Relaxed structures: Fm-3m LiCl(100) on Fm-3m MgO(100)

5 cells of LiCl(100) on 8 of MgO(100), with [031] along [001]; the film is strained by +4.2% and +4.2% in the plane and −2.4% along its normal. The learned potential PET-MAD placed the film on the substrate, for up to three pairs of terminations. DFT then relaxed up to 6 Å on each side of the interface, with the rest of the substrate held and the rest of the film rigid, and the same atoms of each slab alone.

The interface (40 Cl, 40 Li, 72 Mg and 72 O atoms), relaxed in r2SCAN+rVV10:
224
Lattice="5.9181 5.9181 0 -5.9181 5.9181 0 0 0 50.4" pbc="T T F"
O 1.477 1.479 6.649
O -1.482 4.438 6.649
O 1.477 4.438 6.649
O 4.436 4.438 6.649
O -1.482 7.397 6.649
O 1.477 7.398 6.649
O 4.436 7.397 6.649
O 1.477 10.357 6.649
Mg -0.003 2.959 6.665
Mg 2.956 2.959 6.665
Mg -2.962 5.918 6.665
Mg -0.003 5.918 6.665
Mg 2.956 5.918 6.665
Mg 5.915 5.918 6.665
Mg -0.003 8.877 6.665
Mg 2.956 8.877 6.665
Mg 1.477 1.479 8.754
O -0.003 2.958 8.772
O 2.956 2.959 8.772
Mg -1.482 4.439 8.754
Mg 1.477 4.439 8.754
Mg 4.436 4.439 8.754
O -2.962 5.918 8.772
O -0.003 5.918 8.772
O 2.956 5.918 8.772
O 5.915 5.918 8.772
Mg -1.482 7.397 8.754
Mg 1.477 7.397 8.754
Mg 4.436 7.397 8.754
O -0.003 8.877 8.772
O 2.956 8.877 8.772
Mg 1.477 10.357 8.754
Mg -0.002 2.959 10.848
Mg 2.957 2.959 10.848
Mg -2.961 5.918 10.848
Mg -0.002 5.918 10.848
Mg 2.957 5.918 10.848
Mg 5.916 5.918 10.848
Mg -0.002 8.877 10.848
Mg 2.957 8.877 10.848
O 1.478 1.479 10.866
O -1.481 4.438 10.866
O 1.478 4.438 10.866
O 4.437 4.438 10.866
O -1.481 7.397 10.866
O 1.478 7.397 10.866
O 4.437 7.397 10.866
O 1.478 10.356 10.866
O 0 0 12.948
Mg -1.48 1.48 12.948
Mg 1.48 1.48 12.948
O -2.959 2.959 12.948
O 0 2.959 12.948
O 2.959 2.959 12.948
Mg -4.439 4.439 12.948
Mg -1.48 4.439 12.948
Mg 1.479 4.439 12.948
Mg 4.439 4.439 12.948
O -2.959 5.918 12.948
O 0 5.918 12.948
O 2.959 5.918 12.948
Mg -1.48 7.398 12.948
Mg 1.479 7.398 12.948
O 0 8.877 12.948
Mg 0 0 15.041
O -1.48 1.48 15.041
O 1.48 1.48 15.041
Mg -2.959 2.959 15.041
Mg 0 2.959 15.041
Mg 2.959 2.959 15.041
O -4.439 4.439 15.041
O -1.48 4.439 15.041
O 1.479 4.439 15.041
O 4.439 4.439 15.041
Mg -2.959 5.918 15.041
Mg 0 5.918 15.041
Mg 2.959 5.918 15.041
O -1.48 7.398 15.041
O 1.479 7.398 15.041
Mg 0 8.877 15.041
O 0 0 17.133
Mg -1.48 1.48 17.133
Mg 1.48 1.48 17.133
O -2.959 2.959 17.133
O 0 2.959 17.133
O 2.959 2.959 17.133
Mg -4.439 4.439 17.133
Mg -1.48 4.439 17.133
Mg 1.479 4.439 17.133
Mg 4.439 4.439 17.133
O -2.959 5.918 17.133
O 0 5.918 17.133
O 2.959 5.918 17.133
Mg -1.48 7.398 17.133
Mg 1.479 7.398 17.133
O 0 8.877 17.133
O 1.479 1.48 19.222
Mg -0.005 2.96 19.229
Mg 2.959 2.963 19.228
O -1.48 4.439 19.237
O 1.476 4.446 19.236
O 4.438 4.439 19.237
Mg -2.956 5.917 19.229
Mg 0 5.923 19.237
Mg 2.954 5.92 19.237
O -1.473 7.401 19.236
O 1.479 7.398 19.241
O 4.431 7.394 19.237
Mg 0.004 8.877 19.237
Mg 2.958 8.873 19.237
O 1.482 10.35 19.237
Mg -0.001 11.832 19.229
Mg 1.479 1.479 21.298
O -0.012 2.959 21.308
O 2.958 2.97 21.306
Mg -4.428 4.429 21.343
Mg -1.48 4.438 21.337
Mg 1.468 4.449 21.341
Mg 4.438 4.439 21.337
O -2.949 5.918 21.308
Mg -1.47 7.409 21.341
Mg 4.427 7.387 21.343
O -0.001 11.826 21.309
O 0.008 5.939 21.364
O 2.938 5.928 21.365
Mg 1.479 7.398 21.355
O 0.019 8.869 21.365
O 2.949 8.857 21.366
O 1.48 1.48 23.346
Mg -0.001 2.935 23.37
Mg 2.933 2.961 23.367
O -1.48 4.439 23.418
O 4.436 4.439 23.418
Mg -5.895 5.918 23.372
Mg -2.958 5.943 23.369
Mg -2.916 2.974 23.493
O 1.445 4.415 23.464
O -4.407 4.463 23.47
Mg -0.046 5.904 23.486
Mg 2.971 5.874 23.49
O -1.505 7.431 23.464
O 4.461 7.365 23.47
Mg -0.017 8.922 23.489
O 1.476 7.398 23.708
Li 1.466 7.4 25.722
Cl -2.287 2.799 26.311
Cl 2.766 5.222 26.314
Cl -0.731 6.094 26.315
Cl 0.143 9.584 26.312
Cl 1.437 1.493 26.422
Li 0.648 4.062 26.503
Li -3.667 4.827 26.49
Li 4.8 6.608 26.492
Li -1.882 8.211 26.501
Li -2.241 2.715 28.837
Li 2.675 5.179 28.837
Li -0.784 6.181 28.837
Li 0.223 9.64 28.837
Li 1.444 1.489 28.859
Cl 0.298 3.863 28.857
Cl -3.324 5.033 28.851
Cl 4.991 6.258 28.854
Cl 1.449 7.407 28.906
Cl -2.096 8.554 28.854
Cl 1.447 1.489 31.332
Cl -2.104 2.672 31.332
Li 0.264 3.856 31.332
Li -3.287 5.04 31.332
Cl 2.631 5.04 31.332
Cl -0.92 6.223 31.332
Li 4.998 6.223 31.332
Li 1.447 7.407 31.332
Li -2.104 8.591 31.332
Cl 0.264 9.774 31.332
Li 1.447 1.489 33.812
Li -2.104 2.672 33.812
Cl 0.264 3.856 33.812
Cl -3.287 5.04 33.812
Li 2.631 5.04 33.812
Li -0.92 6.223 33.812
Cl 4.998 6.223 33.812
Cl 1.447 7.407 33.812
Cl -2.104 8.591 33.812
Li 0.264 9.774 33.812
Cl 1.447 1.489 36.291
Cl -2.104 2.672 36.291
Li 0.264 3.856 36.291
Li -3.287 5.04 36.291
Cl 2.631 5.04 36.291
Cl -0.92 6.223 36.291
Li 4.998 6.223 36.291
Li 1.447 7.407 36.291
Li -2.104 8.591 36.291
Cl 0.264 9.774 36.291
Li 1.447 1.489 38.771
Li -2.104 2.672 38.771
Cl 0.264 3.856 38.771
Cl -3.287 5.04 38.771
Li 2.631 5.04 38.771
Li -0.92 6.223 38.771
Cl 4.998 6.223 38.771
Cl 1.447 7.407 38.771
Cl -2.104 8.591 38.771
Li 0.264 9.774 38.771
Cl 1.444 1.487 41.224
Cl -2.107 2.671 41.224
Cl 2.628 5.038 41.224
Cl -0.923 6.222 41.224
Cl 0.261 9.773 41.224
Li 0.278 3.868 41.286
Li -3.273 5.051 41.286
Li 5.012 6.235 41.286
Li 1.461 7.419 41.286
Li -2.09 8.602 41.286
Li 1.45 1.497 43.602
Li -2.101 2.68 43.602
Li 2.634 5.048 43.602
Li -0.917 6.231 43.602
Li 0.266 9.782 43.602
Cl 0.264 3.856 43.776
Cl -3.287 5.039 43.776
Cl 4.999 6.223 43.776
Cl 1.448 7.407 43.776
Cl -2.103 8.59 43.776

The strained slab of Fm-3m LiCl(100) alone (40 Cl and 40 Li atoms), relaxed in r2SCAN+rVV10:
80
Lattice="5.9181 5.9181 0 -5.9181 5.9181 0 0 0 30.72" pbc="T T F"
Cl 1.438 1.485 6.639
Cl -2.122 2.665 6.639
Cl 2.61 5.037 6.638
Cl -0.93 6.231 6.639
Cl 0.252 9.774 6.64
Li 0.271 3.932 6.809
Li -3.362 5.097 6.818
Li 4.93 6.295 6.818
Li 1.418 7.461 6.819
Li -2.123 8.598 6.821
Li 1.425 1.51 9.127
Li -2.124 2.699 9.123
Li 2.615 5.06 9.123
Li -0.933 6.23 9.123
Li 0.243 9.797 9.119
Cl 0.243 3.857 9.186
Cl -3.302 5.039 9.188
Cl 4.984 6.226 9.189
Cl 1.433 7.404 9.189
Cl -2.123 8.595 9.188
Cl 1.43 1.492 11.639
Cl -2.121 2.676 11.639
Li 0.247 3.86 11.639
Li -3.304 5.043 11.639
Cl 2.614 5.043 11.639
Cl -0.937 6.227 11.639
Li 4.981 6.227 11.639
Li 1.43 7.41 11.639
Li -2.121 8.594 11.639
Cl 0.247 9.778 11.639
Li 1.43 1.492 14.119
Li -2.121 2.676 14.119
Cl 0.247 3.86 14.119
Cl -3.304 5.043 14.119
Li 2.614 5.043 14.119
Li -0.937 6.227 14.119
Cl 4.981 6.227 14.119
Cl 1.43 7.41 14.119
Cl -2.121 8.594 14.119
Li 0.247 9.778 14.119
Cl 1.43 1.492 16.598
Cl -2.121 2.676 16.598
Li 0.247 3.86 16.598
Li -3.304 5.043 16.598
Cl 2.614 5.043 16.598
Cl -0.937 6.227 16.598
Li 4.981 6.227 16.598
Li 1.43 7.41 16.598
Li -2.121 8.594 16.598
Cl 0.247 9.778 16.598
Li 1.43 1.492 19.078
Li -2.121 2.676 19.078
Cl 0.247 3.86 19.078
Cl -3.304 5.043 19.078
Li 2.614 5.043 19.078
Li -0.937 6.227 19.078
Cl 4.981 6.227 19.078
Cl 1.43 7.41 19.078
Cl -2.121 8.594 19.078
Li 0.247 9.778 19.078
Cl 1.427 1.491 21.53
Cl -2.123 2.674 21.53
Cl 2.611 5.042 21.53
Cl -0.94 6.225 21.53
Cl 0.244 9.776 21.53
Li 0.261 3.871 21.593
Li -3.29 5.055 21.593
Li 4.995 6.239 21.593
Li 1.444 7.422 21.593
Li -2.107 8.606 21.593
Li 1.433 1.5 23.909
Li -2.118 2.684 23.909
Li 2.617 5.051 23.909
Li -0.934 6.235 23.909
Li 0.249 9.786 23.909
Cl 0.247 3.859 24.082
Cl -3.304 5.043 24.082
Cl 4.982 6.226 24.082
Cl 1.431 7.41 24.082
Cl -2.12 8.594 24.082
